Relaxed point defects in Lu3Cu3Sb4 (I-43d)

Each is one defect in a periodic cell, named by the atoms that it adds and removes. Nearby atoms may have rearranged, and its site needn't be the most stable one. Unless it was free, the lattice is the bulk crystal's, which may come from another functional.

One Sb vacancy (Cu24Lu24Sb31, charge -3), relaxed in r2SCAN:
79
Lattice="-9.4443 -9.4443 0 -9.4443 0 -9.4443 0 -9.4443 -9.4443" pbc="T T T"
Sb -12.562 -11.063 -17.237
Lu -12.981 -14.163 -16.567
Cu -10.671 -9.394 -16.513
Sb -15.871 -15.869 -15.867
Cu -14.202 -11.83 -15.354
Lu -9.547 -7.137 -15.348
Sb -8.719 -10.169 -14.989
Sb -10.213 -13.406 -14.93
Cu -11.84 -15.347 -14.211
Lu -16.558 -13.014 -14.171
Lu -11.816 -10.674 -14.16
Cu -7.1 -8.287 -14.201
Sb -13.457 -13.451 -13.462
Sb -14.916 -10.205 -13.414
Sb -5.465 -10.194 -13.42
Lu -14.165 -16.559 -12.972
Cu -9.43 -11.804 -13.002
Sb -11.066 -17.236 -12.56
Sb -7.84 -6.349 -12.558
Sb -11.049 -7.826 -12.547
Cu -15.35 -14.198 -11.846
Lu -10.703 -14.161 -11.832
Cu -12.984 -9.436 -11.816
Lu -8.258 -9.442 -11.829
Cu -3.514 -9.444 -11.794
Lu -10.602 -4.702 -11.798
Sb -17.224 -12.556 -11.064
Sb -7.832 -12.542 -11.064
Sb -11.052 -11.061 -11.066
Cu -9.42 -16.503 -10.673
Lu -14.148 -11.824 -10.702
Lu -4.712 -11.791 -10.573
Cu -9.442 -7.078 -10.613
Sb -13.406 -14.927 -10.211
Sb -14.981 -8.722 -10.168
Sb -5.438 -8.698 -10.188
Sb -13.422 -5.455 -10.189
Lu -7.137 -15.359 -9.544
Cu -7.089 -10.616 -9.461
Cu -11.783 -12.991 -9.443
Cu -16.482 -10.682 -9.419
Lu -11.835 -8.262 -9.449
Lu -2.159 -8.272 -9.388
Lu -7.065 -5.872 -9.436
Cu -11.776 -3.508 -9.449
Sb -10.169 -14.991 -8.724
Sb -8.694 -8.691 -8.698
Sb -10.186 -5.434 -8.7
Cu -14.196 -7.106 -8.284
Cu -4.687 -7.094 -8.278
Lu -9.377 -2.116 -8.254
Lu -9.447 -11.816 -8.233
Sb -6.358 -12.559 -7.834
Sb -12.551 -11.049 -7.827
Sb -6.277 -3.176 -7.838
Cu -8.293 -14.199 -7.119
Lu -15.391 -9.552 -7.133
Cu -10.616 -9.432 -7.096
Lu -5.897 -9.438 -7.077
Cu -8.284 -4.69 -7.115
Lu -3.516 -4.728 -7.09
Sb -12.562 -7.831 -6.354
Sb -3.174 -7.824 -6.28
Sb -6.343 -6.342 -6.334
Lu -9.438 -7.074 -5.852
Cu -4.699 -2.37 -5.891
Sb -10.196 -13.415 -5.466
Sb -8.696 -10.178 -5.434
Lu -7.085 -3.557 -4.752
Lu -11.789 -10.572 -4.708
Cu -7.083 -8.277 -4.689
Cu -2.373 -5.887 -4.709
Sb -3.958 -3.951 -3.951
Cu -9.426 -11.781 -3.514
Lu -4.735 -7.083 -3.508
Sb -7.841 -6.285 -3.156
Cu -5.896 -4.688 -2.382
Lu -8.242 -9.391 -2.118
Sb -1.588 -1.59 -1.591

One Sb vacancy (Cu24Lu24Sb31, charge -1, atomic moments summing to 1 μB), relaxed in r2SCAN:
79
Lattice="-9.4443 -9.4443 0 -9.4443 0 -9.4443 0 -9.4443 -9.4443" pbc="T T T"
Sb -12.55 -11.055 -17.255
Lu -12.987 -14.165 -16.556
Cu -10.638 -9.405 -16.525
Sb -15.855 -15.85 -15.852
Cu -14.188 -11.818 -15.353
Lu -9.518 -7.101 -15.293
Sb -8.696 -10.16 -14.994
Sb -10.202 -13.413 -14.924
Cu -11.826 -15.348 -14.201
Lu -16.553 -13.008 -14.172
Lu -11.81 -10.649 -14.162
Cu -7.084 -8.279 -14.195
Sb -13.443 -13.442 -13.449
Sb -14.913 -10.194 -13.421
Sb -5.461 -10.193 -13.417
Lu -14.168 -16.55 -12.974
Cu -9.433 -11.796 -13.01
Sb -11.061 -17.257 -12.556
Sb -7.838 -6.345 -12.554
Sb -11.068 -7.829 -12.539
Cu -15.349 -14.186 -11.835
Lu -10.668 -14.161 -11.82
Cu -3.523 -9.451 -11.806
Cu -13 -9.447 -11.807
Lu -8.264 -9.442 -11.83
Lu -10.617 -4.708 -11.799
Sb -17.248 -12.551 -11.056
Sb -7.833 -12.538 -11.071
Sb -11.053 -11.06 -11.065
Lu -14.149 -11.822 -10.667
Cu -9.433 -16.508 -10.649
Lu -4.713 -11.792 -10.591
Cu -9.446 -7.082 -10.619
Sb -13.413 -14.922 -10.197
Sb -14.998 -8.706 -10.159
Sb -5.449 -8.7 -10.188
Sb -13.422 -5.452 -10.19
Lu -7.109 -15.3 -9.521
Cu -7.092 -10.618 -9.467
Cu -11.782 -3.52 -9.452
Cu -11.774 -13.003 -9.446
Cu -16.496 -10.661 -9.431
Lu -11.839 -8.264 -9.448
Lu -2.258 -8.275 -9.419
Lu -7.073 -5.886 -9.441
Sb -10.163 -14.989 -8.707
Sb -8.703 -8.696 -8.702
Sb -10.187 -5.448 -8.701
Cu -14.194 -7.092 -8.283
Cu -4.701 -7.096 -8.267
Lu -9.442 -11.812 -8.236
Lu -9.411 -2.236 -8.241
Sb -6.354 -12.557 -7.834
Sb -12.549 -11.062 -7.838
Sb -6.304 -3.137 -7.834
Cu -8.289 -14.192 -7.104
Lu -15.333 -9.518 -7.098
Cu -10.622 -9.437 -7.1
Lu -5.918 -9.448 -7.084
Cu -8.273 -4.712 -7.109
Lu -3.513 -4.733 -7.087
Sb -12.56 -7.828 -6.354
Sb -3.131 -7.827 -6.311
Sb -6.336 -6.335 -6.338
Lu -9.441 -7.079 -5.871
Cu -4.698 -2.373 -5.897
Sb -10.194 -13.414 -5.458
Sb -8.697 -10.178 -5.442
Lu -11.791 -10.591 -4.716
Cu -7.076 -8.265 -4.712
Cu -2.38 -5.892 -4.713
Lu -7.087 -3.548 -4.746
Sb -3.97 -3.96 -3.964
Cu -9.43 -11.79 -3.523
Lu -4.732 -7.08 -3.503
Sb -7.833 -6.314 -3.129
Cu -5.899 -4.694 -2.39
Lu -8.25 -9.409 -2.232
Sb -1.592 -1.595 -1.597

One Sb vacancy (Cu24Lu24Sb31, charge -2, atomic moments summing to 0.5 μB), relaxed in r2SCAN:
79
Lattice="-9.4443 -9.4443 0 -9.4443 0 -9.4443 0 -9.4443 -9.4443" pbc="T T T"
Sb -12.563 -11.062 -17.24
Lu -12.986 -14.16 -16.561
Cu -10.653 -9.407 -16.519
Sb -15.865 -15.858 -15.854
Cu -14.2 -11.829 -15.347
Lu -9.545 -7.137 -15.338
Sb -8.71 -10.169 -14.987
Sb -10.205 -13.414 -14.926
Cu -11.841 -15.347 -14.206
Lu -16.564 -13.008 -14.171
Lu -11.811 -10.669 -14.158
Cu -7.095 -8.281 -14.193
Sb -13.454 -13.444 -13.451
Sb -14.917 -10.198 -13.418
Sb -5.46 -10.192 -13.415
Lu -14.171 -16.55 -12.959
Cu -9.429 -11.804 -13.001
Sb -11.064 -17.244 -12.562
Sb -7.844 -6.341 -12.554
Sb -11.057 -7.832 -12.54
Cu -15.357 -14.182 -11.831
Lu -10.684 -14.165 -11.827
Cu -12.992 -9.444 -11.809
Lu -8.262 -9.443 -11.828
Cu -3.514 -9.443 -11.796
Lu -10.611 -4.703 -11.801
Sb -17.257 -12.545 -11.051
Sb -7.832 -12.542 -11.062
Sb -11.056 -11.066 -11.063
Cu -9.41 -16.515 -10.671
Lu -14.151 -11.819 -10.674
Lu -4.716 -11.79 -10.583
Cu -9.447 -7.079 -10.615
Sb -13.41 -14.919 -10.202
Sb -14.99 -8.701 -10.17
Sb -5.436 -8.698 -10.186
Sb -13.423 -5.455 -10.19
Lu -7.124 -15.341 -9.533
Cu -7.088 -10.615 -9.46
Cu -11.787 -3.515 -9.452
Cu -11.775 -13.003 -9.442
Cu -16.485 -10.656 -9.435
Lu -11.837 -8.259 -9.446
Lu -2.156 -8.294 -9.388
Lu -7.066 -5.891 -9.441
Sb -10.162 -14.999 -8.719
Sb -8.701 -8.696 -8.701
Sb -10.187 -5.437 -8.702
Cu -14.195 -7.094 -8.282
Cu -4.675 -7.098 -8.28
Lu -9.442 -11.817 -8.236
Lu -9.427 -2.183 -8.236
Sb -6.354 -12.561 -7.831
Sb -12.551 -11.061 -7.834
Sb -6.305 -3.137 -7.839
Cu -8.293 -14.199 -7.112
Lu -15.333 -9.517 -7.094
Cu -10.622 -9.436 -7.099
Lu -5.884 -9.441 -7.084
Cu -8.278 -4.699 -7.118
Lu -3.513 -4.737 -7.085
Sb -12.561 -7.827 -6.356
Sb -3.159 -7.833 -6.281
Sb -6.332 -6.336 -6.35
Lu -9.441 -7.076 -5.862
Cu -4.702 -2.374 -5.894
Sb -10.197 -13.419 -5.464
Sb -8.7 -10.176 -5.444
Lu -11.792 -10.58 -4.711
Cu -7.074 -8.264 -4.718
Cu -2.374 -5.892 -4.707
Lu -7.088 -3.553 -4.747
Sb -3.968 -3.957 -3.957
Cu -9.435 -11.784 -3.523
Lu -4.733 -7.082 -3.508
Sb -7.836 -6.289 -3.155
Cu -5.897 -4.689 -2.385
Lu -8.243 -9.386 -2.231
Sb -1.593 -1.592 -1.594

One interstitial Sb atom (Cu24Lu24Sb33, charge +1), loosely relaxed in r2SCAN:
81
Lattice="-9.4443 -9.4443 0 -9.4443 0 -9.4443 0 -9.4443 -9.4443" pbc="T T T"
Sb -17.408 -17.309 -17.248
Sb -12.577 -11.072 -17.228
Lu -12.903 -14.159 -16.53
Cu -10.609 -9.416 -16.547
Sb -15.618 -15.636 -15.637
Cu -14.165 -11.851 -15.343
Lu -9.565 -7.07 -14.951
Sb -8.713 -10.213 -14.86
Sb -10.205 -13.471 -14.811
Cu -11.854 -15.369 -14.151
Lu -16.562 -12.945 -14.171
Lu -11.797 -10.612 -14.175
Cu -7.051 -8.269 -14.183
Sb -14.845 -10.187 -13.465
Sb -13.44 -13.435 -13.412
Sb -5.465 -10.191 -13.392
Lu -14.179 -16.554 -12.914
Cu -9.487 -11.815 -12.948
Sb -11.09 -17.26 -12.549
Sb -11.114 -7.835 -12.464
Sb -7.833 -6.36 -12.49
Cu -15.368 -14.171 -11.84
Lu -10.653 -14.205 -11.775
Cu -13.006 -9.472 -11.789
Lu -8.285 -9.451 -11.817
Cu -3.555 -9.451 -11.782
Lu -10.559 -4.776 -11.775
Sb -17.257 -12.574 -11.079
Sb -7.851 -12.52 -11.061
Sb -11.09 -11.071 -11.05
Cu -9.44 -16.568 -10.601
Lu -14.197 -11.798 -10.613
Cu -9.447 -7.117 -10.573
Lu -4.785 -11.809 -10.506
Sb -13.484 -14.849 -10.16
Sb -14.919 -8.694 -10.164
Sb -5.508 -8.686 -10.181
Sb -13.391 -5.449 -10.183
Lu -7.02 -15.091 -9.494
Cu -11.816 -12.98 -9.459
Lu -2.573 -7.982 -9.459
Cu -16.555 -10.641 -9.438
Cu -7.123 -10.61 -9.439
Lu -11.834 -8.318 -9.421
Lu -7.109 -5.838 -9.415
Cu -11.783 -3.538 -9.428
Sb -10.21 -14.904 -8.695
Sb -8.699 -8.704 -8.67
Sb -10.203 -5.508 -8.659
Cu -14.135 -7.03 -8.262
Lu -9.451 -11.851 -8.248
Cu -4.812 -7.027 -8.222
Lu -9.485 -2.573 -7.932
Sb -6.355 -12.535 -7.804
Sb -12.525 -11.091 -7.805
Sb -6.365 -3.088 -7.789
Cu -10.601 -9.457 -7.097
Lu -5.876 -9.448 -7.1
Lu -3.5 -4.707 -7.062
Cu -8.29 -14.222 -7.039
Lu -15.066 -9.485 -7.046
Cu -8.253 -4.815 -7.008
Sb -12.514 -7.832 -6.334
Sb -3.103 -7.806 -6.332
Sb -6.316 -6.31 -6.286
Cu -4.694 -2.412 -5.864
Lu -9.445 -7.118 -5.82
Sb -8.681 -10.215 -5.478
Sb -10.211 -13.413 -5.433
Lu -11.803 -10.537 -4.756
Cu -7.022 -8.25 -4.802
Cu -2.454 -5.873 -4.664
Lu -7.094 -3.509 -4.7
Sb -3.963 -3.934 -3.926
Cu -9.455 -11.799 -3.526
Lu -4.733 -7.073 -3.475
Sb -7.822 -6.358 -3.067
Lu -7.957 -9.477 -2.55
Cu -5.895 -4.675 -2.408
Sb -1.768 -1.761 -1.738
Sb -0.091 -0.115 -0.08

One interstitial Sb atom (Cu24Lu24Sb33, charge +3), loosely relaxed in r2SCAN:
81
Lattice="-9.4443 -9.4443 0 -9.4443 0 -9.4443 0 -9.4443 -9.4443" pbc="T T T"
Sb -12.57 -11.062 -17.24
Sb -17.313 -17.665 -16.951
Cu -10.602 -9.419 -16.552
Lu -12.896 -14.118 -16.526
Sb -15.681 -15.594 -15.669
Cu -14.161 -11.833 -15.342
Lu -9.6 -6.932 -15.023
Sb -10.194 -13.471 -14.819
Sb -8.774 -10.296 -14.838
Cu -7.083 -8.288 -14.293
Lu -16.567 -12.896 -14.154
Lu -11.823 -10.599 -14.157
Cu -11.858 -15.34 -14.146
Sb -14.849 -10.181 -13.462
Sb -5.466 -10.178 -13.453
Sb -13.445 -13.419 -13.401
Lu -14.184 -16.537 -12.952
Cu -9.526 -11.864 -12.906
Sb -11.114 -17.251 -12.563
Sb -11.109 -7.837 -12.491
Sb -7.832 -6.36 -12.538
Cu -15.379 -14.162 -11.846
Lu -10.684 -14.222 -11.763
Cu -13.013 -9.461 -11.783
Lu -8.27 -9.44 -11.833
Cu -3.583 -9.448 -11.804
Lu -10.562 -4.766 -11.786
Sb -17.263 -12.568 -11.063
Sb -7.845 -12.523 -11.067
Sb -11.1 -11.066 -11.027
Cu -9.456 -16.57 -10.622
Lu -14.202 -11.803 -10.578
Cu -9.438 -7.116 -10.606
Lu -4.786 -11.811 -10.516
Sb -13.497 -14.859 -10.169
Sb -5.534 -8.693 -10.205
Sb -13.419 -5.444 -10.172
Sb -14.934 -8.686 -10.149
Cu -7.119 -10.611 -9.454
Lu -2.613 -8 -9.484
Lu -7.063 -15.151 -9.446
Cu -11.786 -13.031 -9.441
Cu -16.568 -10.635 -9.408
Lu -11.827 -8.279 -9.435
Lu -7.114 -5.841 -9.436
Cu -11.786 -3.534 -9.435
Sb -10.153 -14.951 -8.67
Sb -8.697 -8.699 -8.688
Sb -10.197 -5.505 -8.691
Lu -9.428 -11.822 -8.265
Cu -14.171 -7.005 -8.243
Cu -4.827 -7.04 -8.237
Lu -9.459 -2.578 -7.979
Sb -6.343 -12.535 -7.806
Sb -12.457 -11.144 -7.806
Sb -6.356 -3.097 -7.776
Lu -14.811 -9.545 -7.1
Cu -10.599 -9.438 -7.107
Lu -5.899 -9.442 -7.102
Lu -3.534 -4.735 -7.057
Cu -8.294 -14.137 -7.019
Cu -8.256 -4.819 -7.023
Sb -12.478 -7.782 -6.343
Sb -3.102 -7.811 -6.348
Sb -6.319 -6.314 -6.295
Cu -4.668 -2.448 -5.852
Lu -9.43 -7.113 -5.814
Sb -8.686 -10.186 -5.476
Sb -10.234 -13.349 -5.421
Cu -7.019 -8.24 -4.792
Lu -11.784 -10.529 -4.743
Cu -2.469 -5.861 -4.666
Lu -7.085 -3.536 -4.692
Sb -3.98 -3.943 -3.896
Cu -9.45 -11.77 -3.507
Lu -4.735 -7.064 -3.47
Sb -7.823 -6.366 -3.061
Lu -7.927 -9.48 -2.539
Cu -5.915 -4.696 -2.366
Sb -1.766 -1.732 -1.723
Sb -0.098 -0.027 -0.071

One interstitial Sb atom (Cu24Lu24Sb33, charge -1), loosely relaxed in r2SCAN:
81
Lattice="-9.4443 -9.4443 0 -9.4443 0 -9.4443 0 -9.4443 -9.4443" pbc="T T T"
Sb -18.16 -18.138 -18.12
Sb -12.548 -11.041 -17.24
Lu -12.963 -14.145 -16.533
Cu -10.618 -9.451 -16.408
Sb -15.786 -15.763 -15.793
Lu -9.424 -6.885 -15.639
Cu -14.265 -11.851 -15.357
Sb -8.208 -10.668 -15.225
Sb -10.188 -13.461 -14.916
Cu -7.11 -8.3 -14.281
Cu -11.829 -15.367 -14.161
Lu -16.564 -13.017 -14.165
Lu -11.952 -11.01 -14.167
Sb -9.987 -8.953 -13.7
Sb -13.486 -13.505 -13.417
Sb -14.938 -10.184 -13.429
Sb -5.392 -10.179 -13.427
Lu -14.224 -16.548 -12.962
Cu -9.362 -11.803 -13.024
Sb -11.059 -17.258 -12.53
Sb -7.834 -6.336 -12.549
Sb -11.564 -7.347 -12.15
Cu -15.379 -14.172 -11.791
Lu -10.626 -14.124 -11.83
Cu -13.024 -9.466 -11.821
Lu -7.877 -9.499 -11.783
Cu -3.506 -9.424 -11.787
Lu -10.529 -4.596 -11.792
Sb -7.812 -12.561 -11.064
Sb -17.261 -12.527 -11.058
Sb -11.083 -11.072 -11.063
Cu -9.452 -16.515 -10.617
Lu -14.188 -11.798 -10.613
Lu -4.715 -11.802 -10.631
Cu -9.452 -7.076 -10.638
Sb -13.437 -14.918 -10.206
Sb -14.936 -8.68 -10.19
Sb -5.403 -8.699 -10.154
Sb -13.451 -5.397 -10.127
Cu -11.846 -12.978 -9.478
Lu -7.108 -5.895 -9.469
Cu -11.807 -3.515 -9.458
Lu -7.066 -15.32 -9.446
Cu -16.523 -10.601 -9.446
Cu -7.052 -10.63 -9.411
Lu -2.343 -8.252 -9.376
Lu -11.85 -8.379 -9.346
Sb -10.197 -14.853 -8.769
Sb -8.719 -8.698 -8.738
Sb -10.203 -5.456 -8.7
Lu -9.459 -11.768 -8.312
Cu -14.159 -7.057 -8.268
Cu -4.746 -7.045 -8.277
Lu -9.457 -2.355 -8.322
Sb -6.293 -3.156 -7.901
Sb -6.342 -12.543 -7.847
Sb -12.553 -11.078 -7.827
Cu -8.265 -14.06 -7.152
Lu -15.231 -9.445 -7.133
Cu -10.622 -9.45 -7.076
Lu -5.917 -9.446 -7.081
Cu -8.283 -4.727 -7.137
Lu -3.562 -4.695 -7.109
Sb -3.154 -7.752 -6.364
Sb -6.389 -6.366 -6.388
Sb -12.561 -7.825 -6.318
Lu -9.483 -7.079 -5.9
Cu -4.73 -2.377 -5.905
Sb -10.212 -13.373 -5.481
Sb -8.703 -10.195 -5.493
Cu -7.146 -8.277 -4.757
Cu -2.393 -5.838 -4.781
Lu -11.806 -10.602 -4.713
Lu -7.046 -3.753 -4.741
Sb -3.992 -3.941 -3.976
Lu -4.863 -7.044 -3.712
Cu -9.429 -11.755 -3.552
Sb -7.86 -6.347 -3.103
Lu -8.274 -9.423 -2.342
Cu -5.882 -4.74 -2.347
Sb -1.6 -1.574 -1.604

One interstitial Sb atom (Cu24Lu24Sb33, charge +2, atomic moments summing to 0.6 μB), loosely relaxed in r2SCAN:
81
Lattice="-9.4443 -9.4443 0 -9.4443 0 -9.4443 0 -9.4443 -9.4443" pbc="T T T"
Sb -12.577 -11.068 -17.235
Sb -17.321 -17.452 -17.111
Lu -12.895 -14.14 -16.53
Cu -10.622 -9.425 -16.548
Sb -15.634 -15.585 -15.639
Cu -14.163 -11.842 -15.343
Lu -9.594 -7.007 -14.998
Sb -8.75 -10.243 -14.852
Sb -10.202 -13.472 -14.815
Cu -7.073 -8.274 -14.273
Lu -16.567 -12.906 -14.161
Lu -11.809 -10.611 -14.162
Cu -11.856 -15.358 -14.149
Sb -14.848 -10.183 -13.463
Sb -13.44 -13.428 -13.407
Sb -5.468 -10.182 -13.426
Lu -14.187 -16.548 -12.932
Cu -9.504 -11.832 -12.932
Sb -11.1 -17.256 -12.555
Sb -11.113 -7.84 -12.476
Sb -7.837 -6.36 -12.521
Cu -15.375 -14.167 -11.846
Lu -10.66 -14.211 -11.771
Cu -13.007 -9.473 -11.786
Cu -3.567 -9.452 -11.795
Lu -8.271 -9.444 -11.84
Lu -10.562 -4.77 -11.779
Sb -17.259 -12.57 -11.069
Sb -7.849 -12.521 -11.064
Sb -11.093 -11.075 -11.036
Cu -9.447 -16.569 -10.608
Lu -14.196 -11.805 -10.592
Cu -9.444 -7.12 -10.592
Lu -4.782 -11.81 -10.513
Sb -13.49 -14.858 -10.166
Sb -14.924 -8.695 -10.162
Sb -5.52 -8.692 -10.196
Sb -13.408 -5.447 -10.175
Lu -7.043 -15.105 -9.459
Cu -7.121 -10.608 -9.453
Lu -2.594 -7.994 -9.476
Cu -11.796 -13.015 -9.445
Cu -16.565 -10.638 -9.422
Lu -11.833 -8.306 -9.423
Lu -7.115 -5.843 -9.43
Cu -11.784 -3.537 -9.433
Sb -10.174 -14.937 -8.67
Sb -8.698 -8.704 -8.682
Sb -10.2 -5.506 -8.677
Lu -9.438 -11.835 -8.262
Cu -14.156 -7.02 -8.25
Cu -4.822 -7.036 -8.233
Lu -9.478 -2.573 -7.949
Sb -6.349 -12.527 -7.808
Sb -12.487 -11.126 -7.801
Sb -6.361 -3.093 -7.783
Lu -14.926 -9.532 -7.071
Cu -10.598 -9.45 -7.1
Lu -5.891 -9.443 -7.102
Lu -3.521 -4.727 -7.058
Cu -8.29 -14.164 -7.02
Cu -8.257 -4.816 -7.017
Sb -12.498 -7.814 -6.337
Sb -3.111 -7.812 -6.341
Sb -6.32 -6.313 -6.292
Cu -4.68 -2.44 -5.854
Lu -9.439 -7.115 -5.819
Sb -8.685 -10.199 -5.474
Sb -10.226 -13.381 -5.425
Cu -7.023 -8.244 -4.795
Lu -11.795 -10.54 -4.746
Cu -2.464 -5.872 -4.662
Lu -7.094 -3.519 -4.696
Sb -3.973 -3.943 -3.908
Cu -9.456 -11.783 -3.512
Lu -4.736 -7.073 -3.47
Sb -7.821 -6.363 -3.061
Lu -7.951 -9.476 -2.544
Cu -5.906 -4.686 -2.386
Sb -1.759 -1.739 -1.719
Sb -0.093 -0.06 -0.06

One interstitial Lu atom (Cu24Lu25Sb32, charge +3, atomic moments summing to 1.2 μB), relaxed in r2SCAN:
81
Lattice="-9.4443 -9.4443 0 -9.4443 0 -9.4443 0 -9.4443 -9.4443" pbc="T T T"
Lu -17.537 -17.443 -17.401
Sb -12.561 -11.069 -17.226
Cu -10.631 -9.373 -16.576
Lu -12.955 -14.162 -16.511
Sb -15.759 -15.749 -15.735
Cu -14.156 -11.835 -15.33
Sb -8.695 -10.119 -14.974
Lu -9.61 -7.032 -14.891
Sb -10.209 -13.471 -14.82
Lu -11.807 -10.597 -14.171
Cu -7.053 -8.27 -14.231
Cu -11.846 -15.36 -14.136
Lu -16.546 -12.965 -14.148
Sb -14.851 -10.188 -13.452
Sb -13.439 -13.434 -13.406
Sb -5.466 -10.186 -13.39
Cu -9.469 -11.779 -13.004
Lu -14.176 -16.535 -12.925
Sb -11.075 -17.257 -12.533
Sb -7.809 -6.365 -12.481
Sb -11.144 -7.851 -12.435
Cu -15.366 -14.154 -11.817
Lu -10.612 -14.213 -11.788
Cu -13.039 -9.473 -11.758
Lu -8.267 -9.428 -11.813
Cu -3.564 -9.438 -11.783
Lu -10.508 -4.794 -11.782
Sb -7.849 -12.474 -11.108
Sb -17.257 -12.547 -11.05
Sb -11.071 -11.066 -11.041
Cu -9.376 -16.624 -10.6
Lu -14.195 -11.804 -10.571
Cu -9.452 -7.125 -10.573
Lu -4.796 -11.794 -10.463
Sb -13.481 -14.856 -10.159
Sb -5.515 -8.686 -10.18
Sb -13.393 -5.462 -10.172
Sb -15.032 -8.689 -10.085
Lu -6.98 -14.939 -9.568
Cu -11.751 -13.041 -9.46
Cu -16.618 -10.623 -9.353
Cu -7.126 -10.604 -9.434
Lu -11.854 -8.294 -9.404
Lu -2.592 -7.972 -9.443
Lu -7.11 -5.857 -9.411
Cu -11.79 -3.555 -9.409
Sb -10.113 -15.026 -8.666
Sb -8.7 -8.696 -8.67
Sb -10.203 -5.505 -8.666
Cu -14.247 -7.04 -8.262
Lu -9.426 -11.837 -8.243
Cu -4.817 -7.034 -8.22
Lu -9.468 -2.575 -7.91
Sb -6.366 -12.522 -7.769
Sb -12.474 -11.136 -7.822
Sb -6.346 -3.11 -7.79
Cu -10.608 -9.442 -7.108
Lu -5.885 -9.447 -7.09
Cu -8.281 -14.258 -7.041
Lu -14.959 -9.573 -7.011
Cu -8.252 -4.818 -7.016
Lu -3.52 -4.732 -7.05
Sb -12.522 -7.792 -6.345
Sb -3.129 -7.808 -6.314
Sb -6.312 -6.308 -6.285
Lu -9.444 -7.109 -5.839
Cu -4.659 -2.438 -5.846
Sb -8.691 -10.198 -5.475
Sb -10.194 -13.406 -5.445
Lu -11.796 -10.497 -4.773
Cu -7.024 -8.246 -4.801
Lu -7.077 -3.533 -4.714
Cu -2.459 -5.861 -4.644
Sb -3.93 -3.913 -3.903
Cu -9.438 -11.795 -3.535
Lu -4.739 -7.057 -3.491
Sb -7.807 -6.339 -3.094
Lu -7.938 -9.454 -2.546
Cu -5.864 -4.647 -2.43
Sb -1.865 -1.865 -1.829
Sb -0.219 -0.204 -0.166

One interstitial Lu atom (Cu24Lu25Sb32, charge +1, atomic moments summing to 1.2 μB), loosely relaxed in r2SCAN:
81
Lattice="-9.4443 -9.4443 0 -9.4443 0 -9.4443 0 -9.4443 -9.4443" pbc="T T T"
Lu -17.528 -17.493 -17.498
Sb -12.551 -11.061 -17.224
Cu -10.611 -9.341 -16.57
Lu -12.974 -14.166 -16.515
Sb -15.786 -15.765 -15.757
Cu -14.153 -11.833 -15.328
Sb -8.691 -10.13 -14.979
Lu -9.617 -7.048 -14.932
Sb -10.211 -13.466 -14.817
Lu -16.546 -12.969 -14.157
Lu -11.797 -10.59 -14.163
Cu -7.06 -8.274 -14.231
Cu -11.849 -15.363 -14.138
Sb -13.443 -13.436 -13.402
Sb -14.849 -10.189 -13.442
Sb -5.466 -10.193 -13.379
Cu -9.466 -11.774 -12.994
Lu -14.177 -16.543 -12.924
Sb -11.07 -17.256 -12.527
Sb -7.818 -6.364 -12.496
Sb -11.129 -7.859 -12.448
Cu -15.373 -14.16 -11.819
Lu -10.633 -14.194 -11.77
Cu -13.026 -9.477 -11.761
Lu -8.269 -9.44 -11.831
Cu -3.552 -9.439 -11.773
Lu -10.508 -4.814 -11.791
Sb -17.261 -12.55 -11.052
Sb -7.844 -12.475 -11.091
Sb -11.076 -11.066 -11.052
Cu -9.348 -16.559 -10.61
Lu -14.197 -11.793 -10.596
Cu -9.447 -7.131 -10.578
Lu -4.801 -11.804 -10.441
Sb -13.481 -14.85 -10.161
Sb -5.488 -8.683 -10.173
Sb -13.406 -5.479 -10.166
Sb -15.016 -8.694 -10.101
Lu -7.018 -14.961 -9.572
Cu -11.768 -13.02 -9.451
Cu -7.124 -10.594 -9.432
Lu -11.856 -8.293 -9.408
Lu -2.548 -7.932 -9.41
Lu -7.107 -5.864 -9.41
Cu -11.794 -3.566 -9.401
Cu -16.605 -10.63 -9.347
Sb -10.136 -15.005 -8.673
Sb -8.697 -8.693 -8.667
Sb -10.201 -5.506 -8.665
Lu -9.439 -11.847 -8.259
Cu -14.243 -7.06 -8.257
Cu -4.81 -7.029 -8.214
Lu -9.459 -2.572 -7.884
Sb -6.362 -12.524 -7.773
Sb -12.497 -11.113 -7.822
Sb -6.336 -3.123 -7.792
Cu -8.29 -14.245 -7.051
Cu -10.605 -9.445 -7.108
Lu -5.877 -9.445 -7.086
Lu -14.985 -9.587 -6.989
Cu -8.249 -4.824 -7.014
Lu -3.484 -4.74 -7.047
Sb -12.529 -7.801 -6.343
Sb -3.142 -7.819 -6.285
Sb -6.303 -6.306 -6.277
Lu -9.445 -7.111 -5.832
Cu -4.656 -2.45 -5.845
Sb -8.691 -10.193 -5.467
Sb -10.192 -13.409 -5.442
Lu -11.801 -10.499 -4.779
Cu -7.023 -8.244 -4.796
Lu -7.089 -3.522 -4.718
Cu -2.459 -5.866 -4.633
Sb -3.93 -3.913 -3.898
Cu -9.431 -11.796 -3.533
Lu -4.749 -7.059 -3.456
Sb -7.811 -6.296 -3.118
Lu -7.929 -9.4 -2.52
Cu -5.87 -4.627 -2.43
Sb -1.876 -1.898 -1.843
Sb -0.227 -0.226 -0.184
